Relaxed crystal structures

Be2PoTe (I-42d), relaxed in HSE06:
{"group": "I-42d", "cell": {"a": 5.735, "c": 11.459}, "sites": [["Po", "4a", 0, 0, 0], ["Te", "4b", 0, 0, 0.5], ["Be", "8d", 0.2623, 0.25, 0.125]]}

Be2PoSe (I-42d), relaxed in HSE06:
{"group": "I-42d", "cell": {"a": 5.496, "c": 10.94}, "sites": [["Po", "4a", 0, 0, 0], ["Se", "4b", 0, 0, 0.5], ["Be", "8d", 0.2898, 0.25, 0.125]]}

Be2TeSe (P-4m2), relaxed in HSE06:
{"group": "P-4m2", "cell": {"a": 3.817, "c": 5.385}, "sites": [["Se", "1a", 0, 0, 0], ["Te", "1c", 0.5, 0.5, 0.5], ["Be", "2g", 0, 0.5, 0.2296]]}
